Relaxed surfaces of ScAl7Cu24 (Fm-3m)

Miller indices refer to the conventional cell with roughly a = 11.6 Å. A slab's termination, or an adsorbate's site, needn't be the most stable one. Unless it was free, the lattice is the bulk crystal's, which may come from another functional.

A (110) slab (21 Al, 72 Cu and 3 Sc atoms), relaxed in r2SCAN with the first 32 atoms held:
96
Lattice="8.2274 0 0 0 11.6353 0 0 0 25.2679" pbc="T T F"
Sc 0 0 11.564
Al 4.114 0 11.564
Cu 2.14 1.514 11.564
Cu 6.087 1.514 11.564
Cu 0 2.897 11.564
Cu 4.114 2.909 11.564
Cu 2.053 4.366 11.564
Cu 6.174 4.366 11.564
Al 0 5.818 11.564
Al 4.114 5.818 11.564
Cu 2.053 7.269 11.564
Cu 6.174 7.269 11.564
Cu 0 8.739 11.564
Cu 4.114 8.726 11.564
Cu 2.14 10.122 11.564
Cu 6.087 10.122 11.564
Cu 4.114 4.304 13.537
Cu 4.114 7.331 13.537
Cu 2.048 0 13.612
Cu 6.179 0 13.612
Cu 4.114 1.452 13.624
Al 2.057 2.909 13.621
Al 6.171 2.909 13.621
Cu 0 4.366 13.617
Cu 2.065 5.818 13.629
Cu 6.162 5.818 13.629
Cu 0 7.269 13.617
Al 2.057 8.726 13.621
Al 6.171 8.726 13.621
Cu 4.114 10.183 13.624
Cu 0 1.514 13.704
Cu 0 10.122 13.704
Sc 4.114 5.818 7.078
Al 0 0 7.371
Al 4.114 0 7.413
Cu 0 2.871 7.436
Al 0 5.818 7.359
Cu 0 8.764 7.436
Cu 2.069 1.423 7.499
Cu 6.158 1.423 7.499
Cu 2.069 10.212 7.499
Cu 6.158 10.212 7.499
Cu 4.114 2.9 7.571
Cu 1.973 4.313 7.55
Cu 6.255 4.313 7.55
Cu 1.973 7.323 7.55
Cu 6.255 7.323 7.55
Cu 4.114 8.735 7.571
Cu 0 1.493 9.402
Cu 0 10.142 9.402
Cu 4.114 1.39 9.537
Al 2.089 2.891 9.515
Al 6.138 2.891 9.515
Cu 0 4.357 9.499
Cu 4.114 4.43 9.495
Cu 2.042 5.818 9.543
Cu 6.185 5.818 9.543
Cu 4.114 7.206 9.495
Cu 0 7.278 9.499
Al 2.089 8.744 9.515
Al 6.138 8.744 9.515
Cu 4.114 10.246 9.537
Cu 2.028 0 9.563
Cu 6.199 0 9.563
Cu 4.114 2.953 15.632
Cu 4.114 8.683 15.632
Al 0 0 15.708
Al 4.114 0 15.701
Cu 2.079 1.48 15.654
Cu 6.148 1.48 15.654
Cu 0 2.854 15.692
Cu 1.962 4.271 15.663
Cu 6.265 4.271 15.663
Al 0 5.818 15.704
Cu 1.962 7.365 15.663
Cu 6.265 7.365 15.663
Cu 0 8.782 15.692
Cu 2.079 10.155 15.654
Cu 6.148 10.155 15.654
Sc 4.114 5.818 15.765
Cu 2.057 0 17.622
Cu 6.171 0 17.622
Cu 0 1.472 17.718
Cu 4.114 1.512 17.675
Cu 0 4.337 17.69
Cu 2.057 5.818 17.658
Cu 6.171 5.818 17.658
Cu 0 7.298 17.69
Cu 4.114 10.124 17.675
Cu 0 10.163 17.718
Al 2.063 2.906 17.791
Al 6.164 2.906 17.791
Al 2.063 8.729 17.791
Al 6.164 8.729 17.791
Cu 4.114 4.303 17.888
Cu 4.114 7.332 17.888

A (111) slab (14 Al, 48 Cu and 2 Sc atoms), relaxed in r2SCAN with the first 24 atoms held:
64
Lattice="8.2274 0 0 -4.1137 7.1252 0 0 0 28.3353" pbc="T T F"
Cu 2.14 1.236 12.42
Cu 6.087 1.236 12.42
Cu 4.114 4.654 12.42
Cu 0 4.75 12.45
Sc 0 0 13.294
Al 4.114 0 13.294
Al -2.057 3.563 13.294
Al 2.057 3.563 13.294
Cu 4.114 2.375 14.138
Cu 0 2.472 14.168
Cu -1.973 5.889 14.168
Cu 1.973 5.889 14.168
Cu 2.048 1.183 14.966
Cu 6.179 1.183 14.966
Cu 0 4.75 14.973
Cu 4.114 4.76 14.966
Cu 4.114 0.004 15.814
Cu 2.061 3.56 15.814
Cu 6.167 3.56 15.814
Cu 0 0 15.915
Al 0 2.375 16.653
Al 4.114 2.375 16.653
Al -2.057 5.938 16.653
Al 2.057 5.938 16.653
Cu 1.951 1.263 7.724
Cu 3.996 4.804 7.724
Cu 8.052 0.101 8.257
Cu 1.886 3.661 8.376
Cu 4.023 0.045 8.491
Cu 6.086 3.619 8.491
Cu 3.931 2.481 8.869
Cu -2.242 6.044 8.883
Cu -0.034 2.384 9.185
Cu 2.032 5.963 9.185
Al 6.025 1.272 9.66
Al -0.123 4.821 9.698
Al 2.052 1.179 10.047
Al 4.119 4.759 10.047
Cu 8.08 0.085 10.662
Cu 1.959 3.619 10.804
Cu -1.99 3.54 10.868
Cu 0.053 7.079 10.868
Cu 4.09 2.389 11.428
Cu -2.11 5.968 11.531
Cu 0.016 2.358 11.698
Cu 2.08 5.932 11.698
Cu 6.111 1.222 17.37
Cu 2.091 1.153 17.533
Cu 4.161 4.738 17.533
Cu -0.033 4.769 17.486
Cu 8.131 0.055 18.219
Cu 2.026 3.58 18.168
Cu -1.968 3.508 18.463
Cu 0.092 7.075 18.463
Cu -2.181 6.01 19.088
Cu 4.149 2.355 19.168
Cu 0.196 2.289 19.329
Cu 2.229 5.811 19.329
Al 6.233 1.152 19.81
Al 2.288 1.053 20.077
Al 4.346 4.617 20.077
Sc -0.137 4.829 20.195
Cu 2.243 3.455 20.502
Cu -4.017 7.069 20.567

A (331) slab (28 Al, 96 Cu and 4 Sc atoms), relaxed in r2SCAN with the first 44 atoms held:
128
Lattice="8.2274 0 0 4.1137 17.9312 0 0 0 25.5689" pbc="T T F"
Cu 8.227 14.195 11.025
Cu 1.973 5.133 11.134
Cu 6.254 5.133 11.134
Cu 4.114 14.153 11.117
Cu 4.114 3.787 11.451
Cu 8.227 3.775 11.454
Cu 6.179 12.743 11.462
Cu 10.276 12.743 11.462
Cu 8.227 11.248 11.72
Cu 2.061 2.357 11.788
Cu 6.167 2.357 11.788
Cu 4.114 11.327 11.784
Al 4.114 0.944 12.121
Al 8.227 0.944 12.121
Al 6.171 9.909 12.121
Al 10.284 9.909 12.121
Cu 8.227 8.492 12.459
Cu 4.114 8.57 12.523
Cu 6.174 17.462 12.454
Cu 10.281 17.462 12.454
Cu 2.065 7.076 12.78
Cu 6.162 7.076 12.78
Cu 4.114 16.044 12.789
Cu 8.227 16.032 12.791
Cu 8.227 5.666 13.125
Cu 6.087 14.686 13.109
Cu 10.368 14.686 13.109
Cu 4.114 5.624 13.217
Al 2.057 4.247 13.456
Al 6.171 4.247 13.456
Al 4.114 13.212 13.456
Sc 8.227 13.212 13.456
Cu 8.227 2.87 13.695
Cu 4.114 2.828 13.787
Cu 6.087 11.739 13.803
Cu 10.368 11.739 13.803
Cu 2.048 1.418 14.132
Cu 6.179 1.418 14.132
Cu 4.114 10.381 14.123
Cu 8.227 10.393 14.121
Cu 4.114 17.854 14.389
Cu 4.114 0.002 14.453
Cu 6.174 8.963 14.458
Cu 10.281 8.963 14.458
Cu 4.11 2.638 7.66
Cu 8.227 2.712 7.736
Sc 4.109 17.751 7.688
Cu 2.113 1.313 7.995
Cu 6.108 1.316 7.997
Cu 4.115 10.167 8.025
Cu 8.227 10.162 8.023
Al 8.227 17.799 8.019
Al 2.084 8.792 8.121
Al 6.144 8.791 8.119
Cu 4.114 7.456 8.191
Cu 8.228 7.559 8.518
Cu 6.232 16.494 8.567
Cu 10.219 16.491 8.567
Cu 4.114 4.837 8.721
Cu 2.04 6.188 8.834
Cu 6.188 6.188 8.832
Cu 8.226 15.09 8.779
Cu 4.113 15.128 8.861
Cu 8.228 4.822 9.143
Cu 6.153 13.741 9.157
Cu 10.3 13.745 9.159
Al 2.082 3.438 9.277
Al 6.147 3.441 9.276
Al 4.113 12.315 9.402
Al 8.228 12.339 9.383
Cu 6.172 10.904 9.579
Cu 10.285 10.904 9.58
Cu 4.119 1.846 9.868
Cu 8.23 1.817 9.858
Cu 2.065 0.445 10.232
Cu 6.171 0.442 10.231
Cu 4.115 9.415 10.248
Cu 8.228 9.452 10.216
Cu 4.117 17.041 10.407
Cu 1.969 8.091 10.514
Cu 6.258 8.09 10.514
Cu 8.229 16.987 10.463
Sc 4.113 6.579 10.669
Al 8.228 6.618 10.802
Al 6.148 15.582 10.814
Al 10.309 15.584 10.815
Al 4.114 7.523 14.801
Al 8.227 7.549 14.772
Al 6.163 16.523 14.79
Al 10.293 16.523 14.791
Cu 4.116 15.073 15.046
Cu 2.022 6.102 15.09
Cu 6.205 6.103 15.086
Cu 8.228 15.188 15.148
Cu 6.182 13.683 15.317
Cu 10.275 13.684 15.318
Cu 8.225 4.673 15.408
Cu 4.114 4.816 15.41
Cu 2.168 3.395 15.698
Cu 6.055 3.39 15.698
Cu 4.112 12.197 15.986
Cu 8.226 12.168 16.11
Al 6.179 10.788 16.194
Al 10.273 10.788 16.199
Sc 8.226 1.857 16.328
Al 4.111 1.81 16.352
Cu 4.113 9.394 16.394
Cu 8.226 9.379 16.413
Cu 2.132 0.341 16.516
Cu 6.092 0.343 16.516
Cu 2.067 7.98 16.702
Cu 6.157 7.978 16.701
Cu 4.111 16.924 16.682
Cu 8.225 16.926 16.814
Cu 4.112 6.63 17.123
Cu 8.227 6.623 17.056
Cu 6.158 15.576 17.075
Cu 10.291 15.578 17.078
Al 4.111 14.302 17.424
Al 2.031 5.324 17.513
Al 6.194 5.322 17.505
Cu 6.164 12.939 17.538
Cu 10.287 12.94 17.539
Al 8.225 14.305 17.469
Cu 4.112 4.024 17.668
Cu 2.093 2.606 17.912
Cu 6.133 2.605 17.912
Cu 8.226 4.04 17.863

A (100) slab (14 Al, 48 Cu and 2 Sc atoms), relaxed in r2SCAN with the first 32 atoms held:
64
Lattice="8.2274 0 0 0 8.2274 0 0 0 25.0835" pbc="T T F"
Cu 2.14 0 10.302
Cu 6.087 0 10.302
Cu 0 2.14 10.302
Cu 0 6.087 10.302
Cu 4.114 2.061 10.364
Cu 2.061 4.114 10.364
Cu 6.167 4.114 10.364
Cu 4.114 6.167 10.364
Sc 0 0 11.816
Al 4.114 0 11.816
Cu 2.048 2.048 11.816
Cu 6.179 2.048 11.816
Al 0 4.114 11.816
Al 4.114 4.114 11.816
Cu 2.048 6.179 11.816
Cu 6.179 6.179 11.816
Cu 2.14 0 13.329
Cu 6.087 0 13.329
Cu 0 2.14 13.329
Cu 4.114 2.061 13.268
Cu 2.061 4.114 13.268
Cu 6.167 4.114 13.268
Cu 0 6.087 13.329
Cu 4.114 6.167 13.268
Cu 0 0 14.712
Cu 4.114 0 14.725
Al 2.057 2.057 14.725
Al 6.171 2.057 14.725
Cu 0 4.114 14.725
Cu 4.114 4.114 14.737
Al 2.057 6.171 14.725
Al 6.171 6.171 14.725
Cu 1.972 0 7.507
Cu 6.255 0 7.507
Cu 0 1.972 7.507
Cu 4.114 2.134 7.538
Cu 2.134 4.114 7.538
Cu 6.093 4.114 7.538
Cu 4.114 6.093 7.538
Cu 0 6.255 7.507
Cu 4.114 0 8.763
Cu 0 4.114 8.763
Al 2.052 2.052 8.876
Al 6.176 2.052 8.876
Al 2.052 6.176 8.876
Al 6.176 6.176 8.876
Cu 0 0 8.96
Cu 4.114 4.114 8.959
Cu 2.073 0 16.149
Cu 6.154 0 16.149
Cu 0 2.073 16.149
Cu 0 6.154 16.149
Cu 4.114 2.074 16.213
Cu 2.074 4.114 16.213
Cu 6.153 4.114 16.213
Cu 4.114 6.153 16.213
Al 0 0 17.498
Cu 2.003 2.003 17.508
Cu 6.225 2.003 17.508
Cu 2.003 6.225 17.508
Cu 6.225 6.225 17.508
Al 4.114 0 17.574
Al 0 4.114 17.574
Sc 4.114 4.114 17.924
